Relaxed crystal structures

LiNiSn (F-43m), relaxed in r2SCAN:
{"group": "F-43m", "cell": {"a": 5.908}, "sites": [["Li", "4b", 0.5, 0.5, 0.5], ["Ni", "4c", 0.25, 0.25, 0.25], ["Sn", "4a", 0, 0, 0]]}

LiScCo2Sn2 (P-3m1), relaxed in r2SCAN:
{"group": "P-3m1", "cell": {"a": 4.459, "c": 6.065}, "sites": [["Sc", "1a", 0, 0, 0], ["Li", "1b", 0, 0, 0.5], ["Co", "2d", "1/3", "2/3", 0.193], ["Sn", "2d", "1/3", "2/3", 0.7328]]}

LiNiSn (P-62m), relaxed in r2SCAN:
{"group": "P-62m", "cell": {"a": 7.291, "c": 3.042}, "sites": [["Li", "3f", 0.6248, 0, 0], ["Sn", "3g", 0.2972, 0, 0.5], ["Ni", "1a", 0, 0, 0], ["Ni", "2d", "1/3", "2/3", 0.5]]}

Mg9Ni7Sn8 (F-43m), relaxed in r2SCAN:
{"group": "F-43m", "cell": {"a": 12.302}, "sites": [["Mg", "4a", 0, 0, 0], ["Ni", "4b", 0.5, 0.5, 0.5], ["Ni", "24g", 0.0011, 0.25, 0.25], ["Sn", "16e", 0.1341, 0.1341, 0.1341], ["Sn", "16e", 0.6229, 0.6229, 0.6229], ["Mg", "16e", 0.8638, 0.8638, 0.8638], ["Mg", "16e", 0.3776, 0.3776, 0.3776]]}

LiNiSn (P21/m), relaxed in r2SCAN:
{"group": "P2_1/m", "cell": {"a": 9.39, "b": 4.343, "c": 9.635, "beta": 112.1}, "sites": [["Li", "2e", 0.2019, 0.25, 0.0972], ["Li", "2e", 0.7211, 0.75, 0.1345], ["Li", "2e", 0.624, 0.75, 0.3555], ["Li", "2e", 0.1229, 0.25, 0.3785], ["Ni", "2e", 0.8993, 0.25, 0.088], ["Ni", "2e", 0.5275, 0.25, 0.1773], ["Ni", "2e", 0.2904, 0.75, 0.4431], ["Ni", "2e", 0.9745, 0.75, 0.3984], ["Sn", "2e", 0.0612, 0.75, 0.1751], ["Sn", "2e", 0.3929, 0.75, 0.0626], ["Sn", "2e", 0.4201, 0.25, 0.3807], ["Sn", "2e", 0.8155, 0.25, 0.3416]]}

Li4CoNi2CuSn4 (P21/m), relaxed in r2SCAN:
{"group": "P2_1/m", "cell": {"a": 9.351, "b": 4.376, "c": 9.875, "beta": 111.49}, "sites": [["Li", "2e", 0.2062, 0.25, 0.1029], ["Li", "2e", 0.7163, 0.75, 0.132], ["Li", "2e", 0.6289, 0.75, 0.3556], ["Li", "2e", 0.1226, 0.25, 0.3734], ["Co", "2e", 0.9073, 0.25, 0.0695], ["Ni", "2e", 0.5302, 0.25, 0.1758], ["Cu", "2e", 0.2822, 0.75, 0.4402], ["Ni", "2e", 0.9784, 0.75, 0.4094], ["Sn", "2e", 0.0501, 0.75, 0.1799], ["Sn", "2e", 0.3933, 0.75, 0.0632], ["Sn", "2e", 0.426, 0.25, 0.381], ["Sn", "2e", 0.8198, 0.25, 0.3313]]}

LiNiSn (Pmmn), relaxed in r2SCAN:
{"group": "Pmmn", "origin": 2, "cell": {"a": 4.335, "b": 4.461, "c": 9.171}, "sites": [["Li", "2a", 0.25, 0.25, 0.1865], ["Li", "2b", 0.25, 0.75, 0.6602], ["Ni", "2a", 0.25, 0.25, 0.5012], ["Ni", "2a", 0.25, 0.25, 0.8353], ["Sn", "2b", 0.25, 0.75, 0.353], ["Sn", "2b", 0.25, 0.75, 0.9907]]}

NaLi5Ni6Sn6 (P21/m), relaxed in r2SCAN:
{"group": "P2_1/m", "cell": {"a": 9.82, "b": 4.297, "c": 13.723, "beta": 87.12}, "sites": [["Li", "2e", 0.8323, 0.25, 0.0837], ["Li", "2e", 0.3279, 0.75, 0.0688], ["Li", "2e", 0.4698, 0.75, 0.2351], ["Li", "2e", -0.0412, 0.25, 0.2528], ["Li", "2e", 0.1403, 0.25, 0.4018], ["Na", "2e", 0.6161, 0.75, 0.434], ["Ni", "2e", 0.15, 0.25, 0.0327], ["Ni", "2e", 0.4851, 0.25, 0.1109], ["Ni", "2e", 0.8062, 0.75, 0.212], ["Ni", "2e", 0.1321, 0.75, 0.2736], ["Ni", "2e", 0.4239, 0.25, 0.3362], ["Ni", "2e", 0.9064, 0.25, 0.4897], ["Sn", "2e", 0.0296, 0.75, 0.1031], ["Sn", "2e", 0.6248, 0.75, 0.0666], ["Sn", "2e", 0.6621, 0.25, 0.2529], ["Sn", "2e", 0.252, 0.25, 0.2038], ["Sn", "2e", 0.3127, 0.75, 0.4056], ["Sn", "2e", 0.9159, 0.75, 0.3844]]}
